Relaxed structures from a DFT study of interstitial C at the asymmetric 33.6° grain boundary (-2 -13 5)/(-3 -3 2) (Σ33) in bcc Mo

They can include metastable forms and reference structures, such as a clean host or a free molecule. Learned potentials proposed many of the starting structures, and made any amorphous part.

The boundary with its guest (C2Mo280), relaxed in r2SCAN:
282
Lattice="10.4499 0 0.0006 0 13.3676 0.0026 4.5363 5.2162 31.8594" pbc="T T T"
Mo 2.848 9.282 0.097
Mo 8.072 9.28 0.094
Mo 3.327 1.118 0.345
Mo 8.555 1.115 0.344
Mo 3.8 6.313 0.569
Mo 9.025 6.313 0.568
Mo 4.27 11.513 0.768
Mo 9.495 11.51 0.772
Mo 4.755 3.346 1.025
Mo 9.98 3.345 1.024
Mo 5.224 8.538 1.217
Mo 10.449 8.536 1.218
Mo 0.477 0.374 1.456
Mo 5.703 0.376 1.456
Mo 0.956 5.568 1.694
Mo 6.178 5.567 1.689
Mo 1.418 10.767 1.896
Mo 6.642 10.769 1.897
Mo 1.905 2.605 2.145
Mo 7.13 2.605 2.147
Mo 2.374 7.788 2.339
Mo 7.599 7.79 2.339
Mo 2.854 13 2.571
Mo 8.078 13.001 2.571
Mo 3.335 4.824 2.818
Mo 8.558 4.824 2.811
Mo 3.786 10.019 3.001
Mo 9.012 10.023 3
Mo 4.279 1.864 3.272
Mo 9.505 1.865 3.272
Mo 4.748 7.046 3.477
Mo 9.973 7.045 3.471
Mo 5.217 12.251 3.676
Mo 10.443 12.253 3.673
Mo 5.714 4.088 3.953
Mo 10.941 4.086 3.952
Mo 0.94 9.271 4.119
Mo 6.167 9.271 4.116
Mo 1.424 1.123 4.359
Mo 6.65 1.126 4.359
Mo 1.901 6.298 4.614
Mo 7.117 6.289 4.594
Mo 2.358 11.516 4.808
Mo 7.589 11.514 4.814
Mo 2.872 3.365 5.07
Mo 8.093 3.363 5.067
Mo 3.313 8.525 5.23
Mo 8.543 8.523 5.231
Mo 3.803 13.746 5.485
Mo 9.028 13.744 5.487
Mo 4.273 5.546 5.745
Mo 9.508 5.536 5.715
Mo 4.694 10.748 5.859
Mo 9.911 10.737 5.874
Mo 5.238 2.632 6.21
Mo 10.462 2.636 6.211
Mo 5.7 7.8 6.372
Mo 10.923 7.801 6.368
Mo 6.155 12.993 6.538
Mo 11.377 12.997 6.535
Mo 1.473 4.792 6.901
Mo 6.691 4.793 6.907
Mo 1.842 9.984 6.993
Mo 7.096 9.979 6.997
Mo 2.411 1.953 7.222
Mo 7.631 1.953 7.221
Mo 8.073 7.064 7.407
Mo 2.863 7.102 7.482
Mo 3.213 12.38 7.75
Mo 8.424 12.386 7.768
Mo 4.236 9.241 8.103
Mo 3.862 4.027 8.18
Mo 9.063 4.026 8.162
Mo 9.415 9.149 8.183
Mo 5.079 14.398 8.379
Mo 10.3 14.408 8.374
Mo 5.258 6.343 8.531
Mo 10.49 6.303 8.498
Mo 5.492 11.432 8.596
Mo 10.671 11.437 8.581
Mo 11.657 8.489 9.494
Mo 2.526 5.784 9.644
Mo 7.795 5.9 9.65
Mo 6.573 8.424 9.657
Mo 7.983 10.627 9.722
Mo 2.739 10.681 9.692
Mo 2.693 14.921 9.688
Mo 7.918 14.935 9.69
Mo 6.442 3.7 9.981
Mo 11.633 3.663 9.991
Mo 6.649 12.789 10.38
Mo 11.851 12.788 10.366
Mo 3.689 8.115 10.538
Mo 5.07 5.854 11.027
Mo 10.284 5.931 10.971
Mo 5.137 10.425 10.954
Mo 10.372 10.409 10.969
Mo 5.118 14.934 10.967
Mo 10.335 14.94 10.965
Mo 8.905 8.189 11.4
Mo 3.637 3.692 11.536
Mo 8.861 3.734 11.522
Mo 3.778 12.691 11.544
Mo 8.995 12.695 11.55
Mo 2.268 6.013 12.234
Mo 7.459 5.976 12.232
Mo 2.277 10.409 12.261
Mo 7.498 10.402 12.266
Mo 2.266 14.909 12.288
Mo 7.498 14.915 12.288
C 4.064 7.268 12.364
Mo 5.958 8.172 12.766
Mo 11.274 8.204 12.818
Mo 6.082 3.714 12.914
Mo 11.28 3.755 12.892
Mo 11.317 12.649 12.945
Mo 6.089 12.656 12.954
Mo 9.865 5.978 13.56
Mo 4.633 10.437 13.595
Mo 9.859 10.401 13.581
Mo 4.634 14.881 13.602
Mo 9.858 14.899 13.588
Mo 4.683 5.805 13.717
Mo 8.444 3.761 14.232
Mo 3.242 8.165 14.168
Mo 8.451 8.189 14.21
Mo 8.46 12.639 14.249
Mo 3.201 3.721 14.253
Mo 3.234 12.639 14.254
Mo 7.036 5.983 14.913
Mo 12.238 5.969 14.909
Mo 7.011 10.379 14.915
Mo 12.244 10.395 14.918
Mo 7.019 14.857 14.942
Mo 12.238 14.869 14.93
Mo 5.617 3.688 15.62
Mo 10.82 3.74 15.581
Mo 5.597 8.177 15.573
Mo 10.832 8.195 15.573
Mo 5.6 12.62 15.609
Mo 10.831 12.638 15.57
Mo 9.388 5.97 16.249
Mo 9.371 14.902 16.238
Mo 4.157 5.952 16.288
Mo 4.156 10.395 16.285
Mo 9.391 10.413 16.285
Mo 4.168 14.85 16.277
Mo 2.75 3.722 16.928
Mo 7.969 3.733 16.916
Mo 2.744 8.195 16.94
Mo 7.977 8.211 16.944
Mo 2.75 12.621 16.949
Mo 7.952 12.607 16.945
Mo 6.528 5.951 17.61
Mo 11.754 5.951 17.604
Mo 6.537 10.401 17.648
Mo 6.544 14.829 17.626
Mo 11.786 14.869 17.605
Mo 11.746 10.425 17.69
Mo 10.305 12.785 18.141
Mo 5.13 3.691 18.27
Mo 10.354 3.709 18.256
Mo 5.128 8.189 18.277
Mo 10.355 8.153 18.263
Mo 5.123 12.612 18.298
Mo 3.671 5.941 18.913
Mo 8.899 5.934 18.904
Mo 8.906 14.876 18.945
Mo 3.713 10.386 19.04
Mo 3.708 14.835 18.966
Mo 9.03 10.418 19.092
C 10.922 11.316 19.498
Mo 7.49 3.675 19.57
Mo 12.722 3.681 19.571
Mo 7.49 8.188 19.592
Mo 12.711 8.181 19.597
Mo 7.529 12.614 19.626
Mo 12.72 12.577 19.624
Mo 5.993 5.895 20.308
Mo 11.21 5.9 20.314
Mo 6.127 14.856 20.336
Mo 11.351 14.898 20.322
Mo 6.083 10.401 20.458
Mo 9.918 12.736 20.831
Mo 4.653 3.65 20.893
Mo 9.87 3.656 20.891
Mo 4.616 8.181 20.889
Mo 9.851 8.165 20.904
Mo 4.704 12.659 20.887
Mo 11.298 10.475 21.32
Mo 3.137 5.803 21.492
Mo 8.339 5.802 21.478
Mo 3.355 14.927 21.867
Mo 8.546 14.89 21.877
Mo 7.004 7.964 22.136
Mo 7.07 3.655 22.168
Mo 12.295 3.669 22.17
Mo 12.249 7.909 22.167
Mo 8.414 10.166 22.201
Mo 7.193 12.691 22.209
Mo 12.462 12.806 22.214
Mo 3.331 10.101 22.364
Mo 4.317 7.153 23.277
Mo 9.496 7.158 23.262
Mo 9.73 12.247 23.327
Mo 4.498 12.287 23.36
Mo 4.688 4.182 23.484
Mo 9.908 4.192 23.479
Mo 5.572 9.441 23.675
Mo 5.924 14.564 23.696
Mo 11.126 14.563 23.678
Mo 10.752 9.349 23.755
Mo 6.564 6.204 24.091
Mo 11.775 6.211 24.108
Mo 12.125 11.488 24.376
Mo 6.915 11.526 24.451
Mo 7.357 16.637 24.637
Mo 12.577 16.637 24.636
Mo 7.892 8.611 24.861
Mo 13.146 8.606 24.865
Mo 8.297 13.797 24.951
Mo 13.515 13.798 24.957
Mo 3.611 5.593 25.323
Mo 8.833 5.597 25.321
Mo 4.065 10.789 25.49
Mo 9.288 10.79 25.486
Mo 4.526 15.954 25.647
Mo 9.75 15.958 25.648
Mo 10.294 7.842 25.999
Mo 5.076 7.853 25.984
Mo 10.715 13.044 26.114
Mo 5.48 13.054 26.143
Mo 5.96 4.847 26.371
Mo 11.185 4.844 26.373
Mo 6.445 10.067 26.627
Mo 11.675 10.065 26.628
Mo 6.895 15.227 26.791
Mo 12.116 15.225 26.788
Mo 7.398 7.076 27.044
Mo 12.629 7.074 27.05
Mo 13.087 12.292 27.245
Mo 7.871 12.301 27.264
Mo 8.338 17.464 27.499
Mo 13.564 17.467 27.499
Mo 8.821 9.319 27.742
Mo 14.048 9.319 27.74
Mo 4.047 14.505 27.906
Mo 9.274 14.502 27.905
Mo 4.545 6.337 28.185
Mo 9.771 6.339 28.182
Mo 5.015 11.545 28.387
Mo 10.24 11.544 28.381
Mo 5.483 16.725 28.586
Mo 10.709 16.726 28.586
Mo 5.976 8.567 28.858
Mo 11.202 8.571 28.857
Mo 6.43 13.766 29.047
Mo 11.653 13.766 29.04
Mo 6.91 5.589 29.287
Mo 12.134 5.59 29.287
Mo 7.389 10.8 29.519
Mo 12.614 10.802 29.52
Mo 7.858 15.985 29.711
Mo 13.083 15.985 29.713
Mo 8.346 7.821 29.961
Mo 13.57 7.823 29.962
Mo 8.81 13.023 30.169
Mo 14.032 13.022 30.164
Mo 9.285 18.214 30.402
Mo 14.511 18.216 30.402
Mo 4.539 10.054 30.641
Mo 9.764 10.052 30.641
Mo 5.008 15.245 30.835
Mo 10.233 15.245 30.834
Mo 5.493 7.08 31.086
Mo 10.718 7.077 31.09
Mo 5.963 12.277 31.29
Mo 11.188 12.277 31.29
Mo 6.433 17.475 31.514
Mo 11.661 17.473 31.513
Mo 6.916 9.31 31.764
Mo 12.14 9.308 31.761
